Relaxed structures: Fe3Ru on amorphous Al2O3

The learned potential PET-MAD made the oxide and the electrode by melting and quenching. DFT then relaxed the atoms toward forces of 0.1 eV/Å.

A periodic stack of oxide and electrode (Al58Fe74O87Ru25), relaxed in r2SCAN:
244
Lattice="10.5 0 0 0 10.5 0 0 0 26.3304" pbc="T T T"
O 7.731 3.213 0.195
O 4.963 3.408 0.286
O 8.711 5.788 0.284
Al 4.744 5.368 0.509
O 8.18 0.545 0.637
O 5.62 6.94 0.632
Al 7.448 7.069 0.683
O 3.414 8.716 0.66
O 2.97 5.383 0.862
Al 1.853 7.682 1.033
O 4.127 0.889 1.13
O 0.412 6.454 1.25
Al 5.189 8.611 1.154
Al 2.535 10.336 1.21
Al 6.379 3.352 1.304
Al 0.41 2.217 1.449
O 7.198 8.824 1.4
O 1.155 9.257 1.652
O 1.325 3.615 1.775
O 1.75 1.202 2.039
O 5.981 4.881 2.014
Al 8.058 1.103 2.252
O 6.474 1.905 2.319
Al 1.86 5.247 2.333
O 7.883 6.748 2.433
O 9.539 2.006 2.534
Al 5.042 0.838 2.627
Al 9.707 6.458 2.606
O 2.399 6.97 2.616
O 5.076 9.561 2.744
Al 2.499 2.632 2.971
Al 7.931 8.676 3.06
O 9.675 8.194 3.203
O 3.102 4.282 3.332
Al 0.543 9.316 3.311
O 0.332 5.414 3.517
Al 6.302 5.926 3.497
O 7.8 0.007 3.586
O 4 1.793 3.634
O 4.929 7.126 3.637
Al 10.152 1.899 4.238
Al 3.139 7.399 4.156
O 1.94 8.859 4.227
O 10.333 0.099 4.325
O 1.3 2.491 4.257
Al 5.377 8.789 4.464
O 7.804 5.581 4.573
O 7.091 8.166 4.551
O 5.563 4.758 4.764
Al 3.825 4.629 4.895
O 8.87 2.873 4.997
O 5.534 0.033 5.086
Al 7.137 0.756 5.181
Al 7.193 3.946 5.226
Al 0.843 5.453 5.197
O 2.595 5.966 5.203
Al 4.528 1.617 5.382
O 6.298 2.334 5.353
O 3.935 8.488 5.482
Al 8.273 7.049 5.558
Al 2.575 9.598 5.707
O 2.918 0.8 5.838
O 10.122 6.531 5.826
Al 1.849 2.366 5.941
O 3.526 3.193 5.951
Al 9.916 10.322 6.09
O 0.705 4.008 6.224
O 9.107 8.671 6.169
O 0.192 1.546 6.342
O 8.309 0.553 6.432
O 0.996 9.34 6.579
Al 9.559 3.17 6.708
O 7.943 4.254 6.832
Al 10.454 7.804 7.032
Ru 7.609 8.201 7.742
Fe 7.129 5.738 8.028
Fe 3.471 2.876 8.136
Fe 7.146 3.05 8.13
Fe 1.039 1.529 8.192
Ru 1.168 4.351 8.344
Ru 8.358 0.81 8.54
Fe 1.258 9.431 8.526
Fe 9.51 5.993 8.613
Ru 5.344 1.143 8.685
Ru 5.372 9.177 8.783
Fe 1.134 7.01 9.147
Ru 5.203 6.732 9.18
Fe 2.939 0.428 9.27
Ru 9.664 2.848 9.315
Fe 5.353 4.222 9.299
Fe 9.479 9.043 9.329
Ru 3.062 5.333 9.603
Fe 3.239 8.212 9.791
Fe 7.643 7.582 9.997
Fe 1.726 2.739 10.149
Fe 8.338 4.601 10.144
Fe 0.261 0.675 10.248
Fe 6.732 2.311 10.276
Fe 7.171 10.05 10.272
Ru 4.033 2.424 10.651
Ru 0.5 4.858 10.775
Fe 9.761 6.996 10.818
Fe 1.024 8.964 10.92
Fe 4.785 0.067 10.978
Fe 6.6 5.787 11.046
Fe 8.534 1.161 11.334
Fe 5.636 8.338 11.299
Fe 1.875 6.801 11.553
Fe 2.438 0.451 11.694
Fe 4.324 6.391 11.748
Fe 9.18 9.281 11.764
Ru 5.292 3.989 11.99
Fe 2.88 4.544 12.027
Fe 9.929 2.999 12.089
Fe 7.63 3.462 12.201
Fe 3.278 8.657 12.203
Fe 6.167 1.427 12.391
Fe 8.986 5.348 12.539
Fe 1.72 2.604 12.563
Fe 7.794 7.511 12.612
Fe 0.091 0.568 12.703
Fe 10.46 7.126 13.066
Fe 1.258 9.031 13.415
Fe 6.893 9.724 13.374
Fe 4.022 2.272 13.503
Fe 0.992 4.867 13.492
Fe 4.417 10.3 13.477
Ru 6.598 5.692 13.618
Ru 5.137 7.823 13.754
Ru 8.438 1.323 13.906
Fe 2.694 6.879 13.874
Fe 2.143 0.702 14.123
Fe 6.293 3.311 14.154
Fe 4.167 4.923 14.224
Fe 9.12 8.861 14.16
Fe 0.258 2.404 14.443
Fe 8.647 3.836 14.481
Fe 5.946 1.119 14.801
Fe 9.006 6.294 15.025
Fe 2.4 3.079 15.18
Ru 0.049 10.359 15.275
Fe 0.789 7.461 15.367
Fe 2.95 9.024 15.416
Fe 7.127 7.838 15.47
Fe 0.184 4.556 15.653
Fe 5.439 9.513 15.675
Fe 3.751 0.908 15.782
Fe 4.668 6.916 15.933
Fe 4.807 3.153 16.015
Ru 2.417 5.376 16.01
Fe 7.85 10.448 15.996
Ru 6.557 5.128 16.071
Fe 7.22 2.494 16.221
Fe 9.566 1.973 16.425
Fe 9.357 8.451 16.572
Fe 1.536 1.19 16.695
Ru 8.815 4.188 17.127
Fe 1.165 9.157 17.282
Fe 0.219 6.233 17.396
Ru 5.522 0.959 17.484
Ru 8.125 6.575 17.479
Fe 0.815 3.468 17.641
Ru 2.756 7.442 17.608
Ru 4.416 5.134 17.671
Fe 4.825 8.677 17.719
Ru 3.23 2.731 17.786
Ru 9.822 0.073 17.922
Fe 7.306 9.228 18.04
Fe 3.204 10.392 18.054
Fe 7.758 1.523 18.332
Fe 6.494 3.985 18.287
Ru 2.267 5.24 18.638
Fe 5.945 6.878 18.609
O 9.594 6.476 19.05
Al 9.696 8.24 19.174
Al 9.111 4.812 19.641
O 10.337 0.731 19.849
O 2.877 0.075 19.982
O 8.283 8.837 20.029
Al 1.155 10.147 20.025
O 7.306 4.579 20.083
O 7.662 2.04 20.247
O 0.705 8.423 20.157
Al 3.66 1.724 20.252
O 10.112 3.425 20.408
O 1.556 5.725 20.543
Al 9.331 1.852 20.635
O 4.965 3.009 20.632
O 6.123 7.191 20.794
O 2.473 3.051 21.063
Al 1.075 4.117 21.106
Al 6.64 3.197 21.23
Al 1.69 7.359 21.16
O 9.122 5.648 21.31
Al 7.348 5.859 21.435
O 3.291 8.192 21.384
Al 7.303 8.52 21.392
Al 3.873 3.955 21.668
O 4.057 0.876 21.949
Al 4.65 7.153 21.872
O 1.366 10.292 21.859
Al 3.104 9.901 22.007
O 3.91 5.612 22.061
O 9.209 1.042 22.237
O 6.729 9.794 22.34
O 6.428 4.689 22.358
O 7.935 7.299 22.578
O 6.583 2.049 22.67
O 0.565 4.635 22.699
Al 10.019 6.163 22.727
O 0.811 7.465 22.755
Al 0.246 0.58 22.911
Al 7.594 0.65 22.923
Al 4.917 1.801 23.172
O 4.34 3.438 23.291
O 5.421 7.103 23.449
O 0.87 2.077 23.644
Al 5.158 5.149 23.7
O 3.064 9.216 23.761
Al 0.159 3.67 24.078
Al 7.068 7.102 24.124
Al 1.351 8.592 24.142
O 9.386 5.919 24.33
O 0.428 10.115 24.333
O 9.002 3.245 24.48
O 7.873 0.51 24.648
O 4.613 1.038 24.7
O 6.711 5.431 24.811
O 4.036 5.279 25.08
Al 1.299 1.284 25.183
Al 3.971 9.861 25.192
Al 8.183 4.617 25.335
O 0.862 4.704 25.367
O 7.737 8.072 25.427
O 2.513 2.697 25.646
O 1.165 7.563 25.564
Al 8.613 1.827 25.687
Al 2.567 4.483 25.721
O 2.445 0.155 25.807
Al 10.407 6.197 25.849
O 5.556 9.531 25.941
Al 7.346 9.771 25.979
Al 4.062 2.006 26.083
O 10.403 1.772 26.175

A periodic stack of oxide and electrode (Al58Fe74O87Ru25), relaxed in r2SCAN:
244
Lattice="10.5 0 0 0 10.5 0 0 0 25.9286" pbc="T T T"
Al 9.903 3.404 0.339
O 1.775 6.006 0.389
O 6.931 5.975 0.518
Al 0.151 6.412 0.619
O 4.274 1.64 1.049
O 9.053 1.931 0.982
O 1.183 3.252 1.004
O 3.963 4.578 1.05
O 6.412 3.373 1.11
Al 7.257 1.807 1.227
O 2.307 9.601 1.248
O 9.836 4.973 1.289
Al 4.882 10.32 1.299
O 6.618 0.184 1.375
Al 9.879 0.44 1.53
O 5.458 8.543 1.646
Al 7.232 9.051 1.674
Al 4.774 3.163 1.772
Al 2.68 5.547 1.768
O 0.174 7.75 1.835
O 0.785 1.094 2.288
Al 6.987 5.993 2.28
Al 1.737 8.373 2.343
O 8.898 9.697 2.355
O 2.995 7.177 2.487
O 7.738 7.553 2.596
Al 2.395 0.369 2.689
Al 1.293 2.872 2.735
Al 4.668 7.595 2.887
O 4.135 10.407 2.916
O 7.474 1.937 3.016
O 7.83 4.643 3.017
Al 9.557 4.753 3.029
O 5.41 6.002 3.02
Al 9.373 8.003 3.102
O 2.041 4.657 3.177
O 2.718 2.03 3.38
O 5.231 3.34 3.46
O 10.346 3.341 3.723
O 9.798 6.287 3.725
O 1.595 9.533 3.695
Al 7.021 3.39 4.006
Al 7.97 0.937 4.385
Al 4.851 4.785 4.43
O 4.908 8.435 4.408
Al 4.993 10.207 4.447
O 9.702 0.677 4.731
O 9.9 8.45 4.785
O 6.633 10.486 4.766
Al 2.3 5.125 4.908
O 3.757 6.118 4.903
Al 0.386 9.884 4.999
Al 2.978 2.104 5.131
O 8.119 2.578 5.222
O 6.405 4.67 5.212
Al 10.105 2.377 5.306
O 3.453 3.791 5.381
Al 10.019 6.776 5.394
O 3.797 0.543 5.51
O 1.323 2.075 5.674
O 1.053 6.006 5.71
Al 4.51 7.426 5.771
O 8.623 6.347 6.287
Al 7.036 5.641 6.548
O 1.239 10.02 6.499
O 3.305 8.332 6.568
O 5.889 6.994 6.707
Al 3 10.024 6.837
Ru 8.599 3.109 7.202
Fe 1.338 1.279 7.599
Ru 3.401 4.176 7.73
Fe 1.242 5.645 7.662
Ru 9.242 5.481 8.092
Fe 2.848 7.316 8.172
Fe 7.203 1.502 8.314
Ru 0.294 3.483 8.275
Ru 6.347 3.959 8.32
Fe 4.68 2.006 8.359
Ru 5.092 6.064 8.479
Ru 5.176 8.739 8.656
Ru 9.62 1.124 8.763
Ru 0.336 9.258 8.871
Fe 3.51 0.029 9.146
Ru 8.114 9.671 9.218
Fe 2.305 2.675 9.334
Fe 8.514 3.512 9.575
Fe 0.594 7.003 9.728
Fe 5.959 0.261 9.792
Fe 2.577 5.458 9.762
Fe 1.457 0.426 10.103
Fe 4.409 4.06 10.066
Fe 8.607 6.007 10.233
Fe 6.722 7.675 10.244
Fe 2.687 8.465 10.224
Fe 6.303 2.693 10.42
Fe 0.29 4.75 10.373
Fe 4.391 6.835 10.635
Fe 10.383 2.433 10.737
Fe 3.984 1.671 10.789
Fe 9.262 8.19 10.768
Fe 8.078 1.367 11.016
Fe 6.362 5.247 11.012
Fe 4.941 9.182 11.168
Fe 9.88 10.432 11.248
Fe 2.508 3.646 11.532
Fe 8.576 4.103 11.847
Fe 0.953 8.686 11.776
Fe 7.339 9.434 11.947
Fe 3.035 10.265 11.935
Ru 2.003 6.166 12.081
Fe 5.928 1.003 12.182
Fe 1.461 1.537 12.254
Fe 10.183 6.324 12.341
Fe 5.098 3.284 12.406
Ru 7.921 6.91 12.487
Fe 4.272 5.4 12.613
Fe 0.348 3.799 12.775
Fe 5.571 7.394 12.795
Fe 3.267 8.195 13.019
Fe 9.634 1.5 13.064
Ru 3.568 1.673 13.413
Ru 7.341 2.731 13.475
Fe 6.564 5.156 13.509
Ru 9.525 9.031 13.478
Fe 5.269 9.776 13.537
Fe 2.727 3.972 13.908
Fe 7.662 0.208 14.017
Fe 1.401 10.113 13.969
Fe 8.852 5.046 14.078
Fe 1.094 7.538 14.054
Fe 7.107 8.133 14.534
Fe 3.186 6.351 14.615
Fe 5.595 1.542 14.748
Ru 1.195 2.153 14.725
Fe 0.772 5.105 14.671
Fe 4.973 3.845 14.885
Fe 9.485 2.999 15.027
Fe 9.52 7.056 15.042
Fe 3.631 0.037 15.213
Fe 4.69 8.228 15.195
Fe 5.479 6.1 15.346
Fe 9.925 0.478 15.378
Fe 2.498 8.54 15.701
Fe 7.291 3.899 15.822
Fe 6.058 9.98 15.879
Fe 3.26 2.389 16.004
Fe 0.275 8.843 16.058
Fe 7.622 1.475 16.167
Fe 7.701 6.328 16.332
Ru 8.398 9.241 16.291
Fe 3.363 4.871 16.436
Ru 1.29 6.443 16.631
Ru 9.614 4.892 16.724
Ru 1.681 0.378 16.792
Fe 1.288 3.609 17
Ru 9.731 2.062 17.237
Fe 3.867 7.054 17.187
Ru 5.104 1.349 17.255
Ru 6.264 7.919 17.361
Fe 4.065 9.587 17.421
Ru 5.789 5.064 17.535
Fe 9.563 7.35 17.68
Fe 7.005 10.413 17.97
Ru 4.115 3.299 18.115
Fe 1.731 8.487 18.105
Fe 6.96 2.916 18.157
Fe 10.173 10.012 18.175
O 2.176 3.77 18.908
Al 2.481 5.618 18.996
Al 8.906 4.88 19.089
O 3.517 8.426 19.134
O 7.077 4.843 19.354
O 9.504 8.423 19.61
O 7.903 2.172 19.672
Al 5.133 9.073 19.697
Al 7.684 8.288 19.758
O 10.104 3.601 19.858
O 1.581 6.99 19.917
O 6.754 9.9 19.947
Al 5.621 5.725 20.025
O 0.443 1.26 20.111
Al 1.391 2.952 20.247
O 3.836 5.448 20.23
O 5.954 7.509 20.322
O 9.482 5.845 20.545
Al 6.993 1.021 20.601
Al 9.403 2.009 20.599
Al 10.472 7.3 20.604
Al 2.869 8.188 20.792
O 5.493 1.577 21.085
O 2.515 1.818 21.216
O 4.245 9.5 21.226
O 1.513 9.229 21.291
Al 1.371 0.489 21.383
O 8.589 0.555 21.364
O 1.548 4.423 21.433
Al 10.26 4.537 21.556
O 7.875 8.211 21.625
O 6.117 5.587 21.823
Al 4.092 2.031 21.915
Al 3.11 5.185 21.983
O 9.901 2.832 22.093
O 3.162 7.066 22.079
O 4.299 3.733 22.248
Al 6.484 7.264 22.279
O 0.083 7.346 22.404
Al 8.289 9.723 22.422
Al 5.936 4.146 22.785
Al 5.029 9.914 22.762
O 7.27 3.001 22.895
O 0.712 0.221 22.998
Al 0.821 8.883 22.99
O 6.745 10.387 23.026
O 9.531 5.002 23.128
O 4.252 0.938 23.34
O 5.242 8.202 23.287
Al 9.261 6.677 23.516
Al 9.087 3.255 23.606
O 9.409 9.095 23.61
Al 7.165 1.448 23.782
O 3.066 5.494 23.803
O 7.459 6.864 23.805
Al 3.577 7.267 23.824
O 8.86 1.369 24.063
O 2.222 8.613 24.195
Al 0.022 0.921 24.483
O 5.702 4.511 24.501
O 0.245 2.82 24.701
O 3.475 3.057 24.922
Al 4.492 1.502 25.111
Al 4.038 4.886 25.134
O 1.781 0.903 25.216
O 6.264 1.692 25.202
O 8.504 3.866 25.223
O 9.832 7.145 25.189
O 4.62 6.79 25.257
Al 6.378 7.242 25.256
Al 9.146 8.796 25.309
Al 1.883 2.642 25.441
Al 2.566 9.847 25.459
O 4.293 10.167 25.518
Al 6.938 4.374 25.716
O 7.51 8.579 25.872
O 10.094 10.175 25.851

A periodic stack of oxide and electrode (Al58Fe74O87Ru25), relaxed in r2SCAN:
244
Lattice="10.5 0 0 0 10.5 0 0 0 26.638" pbc="T T T"
Al 3.234 6.381 0.11
O 6.577 3.785 0.231
Al 0.716 0.921 0.279
O 9.353 5.044 0.308
O 3.874 4.599 0.412
O 6.648 6.248 0.408
Al 6.174 2.115 0.514
O 4.415 1.786 0.573
O 2.085 10.296 0.735
Al 3.894 0.068 0.798
Al 3.248 3.058 0.916
O 1.52 6.34 0.852
Al 1.446 8.3 0.924
Al 7.693 4.965 1.01
O 10.17 8.537 0.959
Al 6.079 7.875 1.071
O 4.401 7.118 1.394
Al 0.042 5.679 1.474
O 5.286 9.826 1.592
O 0.053 1.621 1.731
O 6.652 1.754 2.143
O 8.393 10.177 2.243
O 9.495 6.687 2.49
O 7.075 7.982 2.505
O 2.282 8.188 2.534
O 2.801 2.748 2.583
O 0.626 4.417 2.551
Al 6.671 10.487 2.566
O 7.879 4.525 2.682
Al 8.996 8.494 2.741
Al 1.021 2.704 2.792
Al 3.637 6.99 3.023
Al 9.675 0.731 3.124
Al 7.136 3.047 3.406
O 10.383 9.524 3.445
O 3.135 5.365 3.574
Al 8.533 5.936 3.813
O 8.455 1.869 3.908
O 5.415 3.373 3.906
Al 1.236 8.567 3.872
O 0.508 1.636 4.076
Al 3.583 3.588 4.091
Al 1.202 5.211 4.123
O 6.394 9.896 4.188
O 4.528 7.883 4.314
Al 6.547 8.003 4.284
O 6.834 6.189 4.503
O 8.546 7.935 4.498
O 1.296 6.945 4.598
O 9.89 5.204 4.727
O 1.819 3.701 4.852
O 2.006 9.431 5.17
O 7.467 3.679 5.371
Al 0.866 2.408 5.601
O 3.968 2.44 5.605
Al 3.61 8.742 5.598
Al 8.465 2.058 5.694
Al 5.678 2.977 5.719
Al 6.181 10.259 5.906
O 9.598 0.517 6.018
O 6.722 1.435 6.01
Al 6.928 5.308 6.007
O 4.403 10.213 6.142
O 6.723 8.495 6.186
O 9.895 3.077 6.343
Al 8.608 8.011 6.325
Al 0.697 10.124 6.3
O 5.332 4.678 6.432
Al 1.248 7.092 6.382
O 10.454 8.354 6.45
O 1.716 1.143 6.46
Al 9.764 4.869 6.493
O 8.425 6.145 6.664
Al 3.472 1.221 6.799
O 2.919 7.579 6.778
O 0.85 5.508 6.962
Fe 9.516 0.738 7.922
Ru 4.303 6.058 8.101
Fe 6.245 7.915 8.089
Ru 5.986 4.13 8.358
Ru 2.136 4.619 8.632
Fe 2.519 8.289 8.57
Fe 10.489 8.879 8.602
Fe 4.939 2.018 8.743
Ru 8.067 9.498 8.796
Ru 7.456 1.672 8.906
Fe 8.566 7.029 9.05
Fe 1.281 0.358 9.2
Fe 3.595 10.463 9.177
Fe 5.809 10.122 9.261
Fe 10.421 2.73 9.355
Ru 8.258 4.317 9.406
Ru 2.702 2.443 9.573
Ru 0.029 5.498 9.569
Fe 6.456 6.04 9.782
Fe 4.56 7.789 9.803
Fe 9.752 0.454 10.32
Fe 4.143 4.801 10.434
Fe 2.432 6.478 10.374
Fe 0.399 7.743 10.605
Fe 6.119 3.488 10.653
Fe 2.458 8.958 10.835
Fe 8.39 2.311 11.002
Fe 1.613 4.159 10.99
Fe 8.967 8.864 11.01
Fe 7.22 0.116 11.073
Fe 5.098 1.479 11.053
Fe 6.593 8.129 11.19
Fe 8.566 6.482 11.438
Fe 9.789 4.137 11.493
Fe 4.719 9.662 11.469
Ru 2.687 0.679 11.56
Fe 0.529 1.964 11.847
Fe 5.773 5.919 12.093
Fe 3.086 2.927 12.203
Fe 7.557 4.411 12.23
Fe 0.555 5.889 12.151
Fe 4.037 7.397 12.177
Fe 0.604 9.906 12.501
Fe 8.861 0.533 12.719
Fe 1.842 7.729 12.709
Fe 6.795 2.087 12.858
Fe 5.152 3.762 12.936
Fe 2.958 5.342 12.928
Fe 9.968 7.796 13.232
Fe 7.954 8.883 13.151
Fe 9.034 2.826 13.339
Fe 6.179 10.317 13.259
Fe 4.481 1.389 13.544
Fe 3.336 9.508 13.509
Fe 1.049 3.715 13.703
Ru 7.487 6.593 13.827
Fe 5.488 8.101 13.872
Ru 9.4 5.179 13.966
Fe 2.228 1.11 14.086
Fe 10.495 1.275 14.319
Fe 1.032 6.434 14.475
Fe 3.455 3.275 14.64
Ru 4.992 5.588 14.604
Fe 7.088 3.966 14.711
Fe 1.206 8.934 14.836
Fe 7.612 1.132 14.935
Fe 3.284 7.482 14.916
Ru 9.468 9.789 15.163
Fe 4.914 10.232 15.378
Ru 7.166 8.998 15.471
Fe 2.585 5.184 15.619
Fe 5.539 2.383 15.662
Ru 9.445 2.983 15.69
Fe 9.404 7.356 15.754
Fe 6.616 6.754 16.092
Ru 1.495 2.9 16.207
Ru 0.184 5.064 16.304
Ru 1.019 0.574 16.495
Fe 3.479 1.366 16.504
Fe 2.845 9.469 16.517
Fe 8.298 5.109 16.557
Fe 1.458 7.235 16.811
Fe 6.018 4.457 17.01
Fe 7.549 2.67 17.125
Ru 4.273 6.134 17.096
Fe 5.274 8.486 17.095
Ru 9.022 0.778 17.211
Ru 6.641 0.232 17.256
Ru 3.737 3.664 17.257
Ru 10.479 9.026 17.461
Fe 8.008 8.506 17.838
Fe 10.049 3.294 18.13
Fe 1.827 5.232 18.189
Fe 3.211 7.878 18.227
Ru 4.432 0.016 18.257
Ru 9.68 6.295 18.274
Fe 6.747 6.326 18.393
Fe 5.514 2.422 18.459
Fe 7.833 4.254 18.92
Al 10.325 0.896 19.336
O 6.87 7.783 19.743
O 3.627 9.009 19.75
O 0.385 2.58 19.766
O 0.665 9.795 19.789
O 2.192 5.433 20.018
O 6.274 3.353 20.157
Al 5.156 8.096 20.21
Al 0.716 6.377 20.41
O 4.76 6.315 20.581
O 9.735 7.449 20.569
Al 2.139 9.377 20.609
O 9.304 0.53 20.726
Al 6.077 5.086 20.703
Al 8.012 7.245 20.989
Al 9.745 9.325 21.031
Al 3.437 5.086 21.192
O 1.811 7.724 21.2
Al 0.803 3.302 21.312
O 7.068 0.967 21.505
O 5.459 9.243 21.508
O 2.554 3.465 21.6
Al 6.172 2.426 21.715
O 0.311 5.045 21.756
O 7.309 5.842 21.85
O 2.622 0.045 21.86
O 8.191 8.761 21.888
Al 8.739 1.552 22.131
O 4.971 4.247 22.081
O 4.741 1.533 22.432
O 0.062 2.046 22.406
Al 7.019 9.962 22.403
O 7.685 3.141 22.536
O 0.21 9.631 22.482
Al 4.374 10.162 22.573
Al 3.504 2.664 22.83
O 3.235 5.944 22.77
Al 2.454 7.473 22.809
Al 1.21 0.592 22.965
Al 7.565 4.753 23.265
Al 0.223 5.587 23.422
O 3.442 8.758 23.484
O 8.434 0.512 23.569
O 0.912 7.193 23.663
O 2.218 1.819 23.787
Al 4.497 5.187 23.792
O 5.87 9.976 23.756
O 9.076 5.275 24.028
Al 0.089 8.78 24.016
O 3.627 3.709 24.305
O 6.198 4.902 24.384
O 1.325 10.011 24.604
O 0.858 4.464 24.704
Al 2.048 3.165 24.906
O 9.256 8.338 24.924
Al 2.88 9.281 25.079
Al 8.526 1.201 25.163
O 9.149 2.746 25.348
O 4.32 6.205 25.3
Al 9.69 4.304 25.397
Al 6.059 10.016 25.463
O 4.301 10.029 25.796
O 6.866 1.06 25.908
Al 5.551 5.13 26.137
O 9.662 0.27 26.188
O 2.51 7.994 26.156
Al 8.96 9.089 26.424
O 1.817 2.473 26.519
O 7.064 8.907 26.46
